Relaxed surfaces of Nb3Te (Pm-3n)

Miller indices refer to the conventional cell with roughly a = 5.3 Å. A slab's termination, or an adsorbate's site, needn't be the most stable one. Unless it was free, the lattice is the bulk crystal's, which may come from another functional.

A (110) slab with O added as an adsorbate (Nb12OTe4), relaxed in RPBE with the first 9 atoms held:
17
Lattice="5.3125 0 0 0 7.5131 0 0 0 22.2931" pbc="T T F"
Te 2.656 7.481 6.142
Nb 2.656 4.625 7.206
Nb 0 6.803 7.152
Nb 1.341 1.848 8.15
Nb 3.972 1.848 8.15
Nb 0 4.724 8.808
Nb 2.656 6.511 8.958
Te 2.656 3.726 9.884
Te 0 7.483 9.909
Nb 0 2.826 10.805
Nb 2.656 0.941 11.004
Nb 1.331 5.546 11.719
Nb 3.984 5.547 11.719
Nb 0.005 0.756 12.624
Nb 2.657 3.039 12.658
O 0.002 6.386 13.159
Te 0 3.306 13.806

A (110) slab with O added as an adsorbate (Nb12OTe4), relaxed in RPBE with the first 9 atoms held:
17
Lattice="5.3125 0 0 0 7.5131 0 0 0 22.2931" pbc="T T F"
Te 2.656 7.481 6.142
Nb 2.656 4.625 7.206
Nb 0 6.803 7.152
Nb 1.341 1.848 8.15
Nb 3.972 1.848 8.15
Nb 0 4.724 8.808
Nb 2.656 6.511 8.958
Te 2.656 3.726 9.884
Te 0 7.483 9.909
Nb 2.637 0.96 10.889
Nb 0.005 2.727 10.937
Nb 1.284 5.593 11.644
Nb 3.93 5.661 11.6
Nb 0.554 0.763 12.741
Nb 2.57 2.881 12.761
Te 5.071 4.085 13.608
O 1.692 1.648 14.025

A (211) slab with O added as an adsorbate (Nb24OTe8), relaxed in RPBE with the first 16 atoms held:
33
Lattice="7.5131 0 0 0 9.2016 0 0 0 22.3709" pbc="T T F"
Te 7.43 2.97 6.492
Nb 2.74 3.938 6.468
Te 0.083 7.571 6.492
Nb 4.773 8.539 6.468
Nb 2.08 0.608 6.767
Nb 5.433 5.209 6.767
Nb 4.556 2.381 7.308
Nb 2.957 6.982 7.308
Nb 6.518 0.753 8.226
Nb 0.995 5.354 8.226
Nb 1.889 2.353 8.761
Nb 5.624 6.954 8.761
Te 3.753 0.059 9.021
Te 3.76 4.66 9.021
Nb 6.583 3.815 9.35
Nb 0.93 8.416 9.35
Nb 4.702 2.32 10.53
Nb 2.831 6.914 10.516
Te 7.511 1.492 10.839
Te 7.511 6.081 10.834
Nb 1.876 3.797 11.143
Nb 5.65 8.399 11.085
Nb 2.769 0.759 11.632
Nb 4.782 5.375 11.638
Nb 0.795 8.338 12.508
Nb 6.786 3.724 12.686
Nb 5.855 0.914 13.093
Nb 1.681 5.625 13.15
Te 3.691 7.753 13.336
Nb 1.08 2.036 13.408
Te 3.853 3.156 13.376
Nb 6.431 6.708 13.46
O 7.443 5.099 14.183
